Relaxed structures: IrSn4

In IrSn4, every Ir atom was replaced by Ni, Cu, Ru or Pt. Each began in the structure of IrSn4, and the atoms and the lattice relaxed within its symmetry.

IrSn4 (P3121), relaxed in PBEsol (our DFT code):
{"group": "P3_121", "cell": {"a": 6.797, "c": 8.583}, "sites": [["Ir", "3a", 0, 0.31, "2/3"], ["Sn", "3b", 0, 0.0918, "1/6"], ["Sn", "3b", 0, 0.6315, "1/6"], ["Sn", "6c", 0.2348, 0.4982, 0.9326]]}

IrSn4 (P3121), relaxed in BEEF-vdW (VASP):
{"group": "P3_121", "cell": {"a": 6.951, "c": 8.77}, "sites": [["Ir", "3a", 0, 0.3103, "2/3"], ["Sn", "3b", 0, 0.0904, "1/6"], ["Sn", "3b", 0, 0.6321, "1/6"], ["Sn", "6c", 0.2356, 0.4984, 0.932]]}

IrSn4 (P3121), relaxed in r2SCAN+rVV10 (our DFT code):
{"group": "P3_121", "cell": {"a": 6.817, "c": 8.582}, "sites": [["Ir", "3a", 0, 0.3114, "2/3"], ["Sn", "3b", 0, 0.0858, "1/6"], ["Sn", "3b", 0, 0.6292, "1/6"], ["Sn", "6c", 0.2337, 0.4956, 0.9345]]}

IrSn4 (P3121), relaxed in HSE06 (our DFT code):
{"group": "P3_121", "cell": {"a": 6.824, "c": 8.578}, "sites": [["Ir", "3a", 0, 0.3134, "2/3"], ["Sn", "3b", 0, 0.0851, "1/6"], ["Sn", "3b", 0, 0.6303, "1/6"], ["Sn", "6c", 0.2337, 0.4971, 0.9332]]}

NiSn4 (P3121), relaxed in r2SCAN (our DFT code):
{"group": "P3_121", "cell": {"a": 6.769, "c": 8.662}, "sites": [["Ni", "3a", 0, 0.3053, "2/3"], ["Sn", "3b", 0, 0.0886, "1/6"], ["Sn", "3b", 0, 0.6328, "1/6"], ["Sn", "6c", 0.2463, 0.5051, 0.9269]]}

NiSn4 (P3121), relaxed in PBEsol (our DFT code):
{"group": "P3_121", "cell": {"a": 6.704, "c": 8.596}, "sites": [["Ni", "3a", 0, 0.3042, "2/3"], ["Sn", "3b", 0, 0.1038, "1/6"], ["Sn", "3b", 0, 0.6409, "1/6"], ["Sn", "6c", 0.2444, 0.5075, 0.9221]]}

NiSn4 (P3121), relaxed in BEEF-vdW (VASP):
{"group": "P3_121", "cell": {"a": 6.877, "c": 8.831}, "sites": [["Ni", "3a", 0, 0.3025, "2/3"], ["Sn", "3b", 0, 0.1024, "1/6"], ["Sn", "3b", 0, 0.6403, "1/6"], ["Sn", "6c", 0.2463, 0.5073, 0.922]]}

NiSn4 (P3121), relaxed in r2SCAN+rVV10 (our DFT code):
{"group": "P3_121", "cell": {"a": 6.732, "c": 8.613}, "sites": [["Ni", "3a", 0, 0.3053, "2/3"], ["Sn", "3b", 0, 0.0918, "1/6"], ["Sn", "3b", 0, 0.6343, "1/6"], ["Sn", "6c", 0.2453, 0.5053, 0.9264]]}

NiSn4 (P3121), relaxed in HSE06 (our DFT code):
{"group": "P3_121", "cell": {"a": 6.749, "c": 8.628}, "sites": [["Ni", "3a", 0, 0.3076, "2/3"], ["Sn", "3b", 0, 0.0961, "1/6"], ["Sn", "3b", 0, 0.6378, "1/6"], ["Sn", "6c", 0.2442, 0.507, 0.9239]]}

CuSn4 (P3121), relaxed in PBEsol (our DFT code):
{"group": "P3_121", "cell": {"a": 6.761, "c": 8.936}, "sites": [["Cu", "3a", 0, 0.298, "2/3"], ["Sn", "3b", 0, 0.1062, "1/6"], ["Sn", "3b", 0, 0.6315, "1/6"], ["Sn", "6c", 0.2433, 0.5074, 0.9261]]}

CuSn4 (P3121), relaxed in BEEF-vdW (VASP):
{"group": "P3_121", "cell": {"a": 6.961, "c": 9.214}, "sites": [["Cu", "3a", 0, 0.2958, "2/3"], ["Sn", "3b", 0, 0.1016, "1/6"], ["Sn", "3b", 0, 0.6279, "1/6"], ["Sn", "6c", 0.2465, 0.5068, 0.9278]]}

CuSn4 (P3121), relaxed in r2SCAN+rVV10 (our DFT code):
{"group": "P3_121", "cell": {"a": 6.785, "c": 9.022}, "sites": [["Cu", "3a", 0, 0.2989, "2/3"], ["Sn", "3b", 0, 0.0883, "1/6"], ["Sn", "3b", 0, 0.6194, "1/6"], ["Sn", "6c", 0.2461, 0.5052, 0.9313]]}

CuSn4 (P3121), relaxed in HSE06 (our DFT code):
{"group": "P3_121", "cell": {"a": 6.824, "c": 9.08}, "sites": [["Cu", "3a", 0, 0.2985, "2/3"], ["Sn", "3b", 0, 0.094, "1/6"], ["Sn", "3b", 0, 0.6205, "1/6"], ["Sn", "6c", 0.245, 0.5059, 0.9298]]}

RuSn4 (P3121), relaxed in r2SCAN (our DFT code):
{"group": "P3_121", "cell": {"a": 6.784, "c": 8.706}, "sites": [["Ru", "3a", 0, 0.3036, "2/3"], ["Sn", "3b", 0, 0.0825, "1/6"], ["Sn", "3b", 0, 0.6255, "1/6"], ["Sn", "6c", 0.2452, 0.4989, 0.9278]]}

RuSn4 (P3121), relaxed in PBEsol (our DFT code):
{"group": "P3_121", "cell": {"a": 6.728, "c": 8.656}, "sites": [["Ru", "3a", 0, 0.3016, "2/3"], ["Sn", "3b", 0, 0.0925, "1/6"], ["Sn", "3b", 0, 0.6296, "1/6"], ["Sn", "6c", 0.2455, 0.5017, 0.9254]]}

RuSn4 (P3121), relaxed in BEEF-vdW (VASP):
{"group": "P3_121", "cell": {"a": 6.892, "c": 8.83}, "sites": [["Ru", "3a", 0, 0.3029, "2/3"], ["Sn", "3b", 0, 0.0905, "1/6"], ["Sn", "3b", 0, 0.6318, "1/6"], ["Sn", "6c", 0.2457, 0.5016, 0.9256]]}

RuSn4 (P3121), relaxed in r2SCAN+rVV10 (our DFT code):
{"group": "P3_121", "cell": {"a": 6.747, "c": 8.677}, "sites": [["Ru", "3a", 0, 0.3028, "2/3"], ["Sn", "3b", 0, 0.0851, "1/6"], ["Sn", "3b", 0, 0.6255, "1/6"], ["Sn", "6c", 0.2449, 0.4991, 0.9276]]}

RuSn4 (P3121), relaxed in HSE06 (our DFT code):
{"group": "P3_121", "cell": {"a": 6.743, "c": 8.673}, "sites": [["Ru", "3a", 0, 0.3031, "2/3"], ["Sn", "3b", 0, 0.086, "1/6"], ["Sn", "3b", 0, 0.6274, "1/6"], ["Sn", "6c", 0.2459, 0.5004, 0.9257]]}

PtSn4 (P3121), relaxed in r2SCAN (our DFT code):
{"group": "P3_121", "cell": {"a": 6.917, "c": 8.784}, "sites": [["Pt", "3a", 0, 0.3046, "2/3"], ["Sn", "3b", 0, 0.0995, "1/6"], ["Sn", "3b", 0, 0.6321, "1/6"], ["Sn", "6c", 0.2336, 0.4982, 0.9384]]}

PtSn4 (P3121), relaxed in PBEsol (our DFT code):
{"group": "P3_121", "cell": {"a": 6.855, "c": 8.748}, "sites": [["Pt", "3a", 0, 0.3044, "2/3"], ["Sn", "3b", 0, 0.1074, "1/6"], ["Sn", "3b", 0, 0.6342, "1/6"], ["Sn", "6c", 0.2336, 0.5017, 0.9349]]}

PtSn4 (P3121), relaxed in BEEF-vdW (VASP):
{"group": "P3_121", "cell": {"a": 7.027, "c": 9.015}, "sites": [["Pt", "3a", 0, 0.2995, "2/3"], ["Sn", "3b", 0, 0.105, "1/6"], ["Sn", "3b", 0, 0.6316, "1/6"], ["Sn", "6c", 0.238, 0.5011, 0.9337]]}

PtSn4 (P3121), relaxed in r2SCAN+rVV10 (our DFT code):
{"group": "P3_121", "cell": {"a": 6.88, "c": 8.736}, "sites": [["Pt", "3a", 0, 0.3057, "2/3"], ["Sn", "3b", 0, 0.1015, "1/6"], ["Sn", "3b", 0, 0.6329, "1/6"], ["Sn", "6c", 0.2323, 0.4989, 0.9384]]}

PtSn4 (P3121), relaxed in HSE06 (our DFT code):
{"group": "P3_121", "cell": {"a": 6.896, "c": 8.744}, "sites": [["Pt", "3a", 0, 0.3079, "2/3"], ["Sn", "3b", 0, 0.1036, "1/6"], ["Sn", "3b", 0, 0.6357, "1/6"], ["Sn", "6c", 0.2315, 0.5, 0.9375]]}

NiSn4 (P3121), held on the lattice of IrSn4, relaxed in r2SCAN (our DFT code):
{"group": "P3_121", "cell": {"a": 6.852, "c": 8.613}, "sites": [["Ni", "3a", 0, 0.3058, "2/3"], ["Sn", "3b", 0, 0.0866, "1/6"], ["Sn", "3b", 0, 0.634, "1/6"], ["Sn", "6c", 0.2475, 0.5046, 0.9275]]}

NiSn4 (P3121), held on the lattice of IrSn4, relaxed in PBEsol (our DFT code):
{"group": "P3_121", "cell": {"a": 6.797, "c": 8.583}, "sites": [["Ni", "3a", 0, 0.3041, "2/3"], ["Sn", "3b", 0, 0.1005, "1/6"], ["Sn", "3b", 0, 0.6411, "1/6"], ["Sn", "6c", 0.2465, 0.507, 0.9225]]}

NiSn4 (P3121), held on the lattice of IrSn4, relaxed in BEEF-vdW (VASP):
{"group": "P3_121", "cell": {"a": 6.951, "c": 8.769}, "sites": [["Ni", "3a", 0, 0.3025, "2/3"], ["Sn", "3b", 0, 0.1004, "1/6"], ["Sn", "3b", 0, 0.6411, "1/6"], ["Sn", "6c", 0.2479, 0.5071, 0.9224]]}

NiSn4 (P3121), held on the lattice of IrSn4, relaxed in r2SCAN+rVV10 (our DFT code):
{"group": "P3_121", "cell": {"a": 6.817, "c": 8.583}, "sites": [["Ni", "3a", 0, 0.3058, "2/3"], ["Sn", "3b", 0, 0.0892, "1/6"], ["Sn", "3b", 0, 0.6351, "1/6"], ["Sn", "6c", 0.2466, 0.5049, 0.9271]]}

NiSn4 (P3121), held on the lattice of IrSn4, relaxed in HSE06 (our DFT code):
{"group": "P3_121", "cell": {"a": 6.825, "c": 8.575}, "sites": [["Ni", "3a", 0, 0.3081, "2/3"], ["Sn", "3b", 0, 0.0944, "1/6"], ["Sn", "3b", 0, 0.6388, "1/6"], ["Sn", "6c", 0.2455, 0.5065, 0.9244]]}
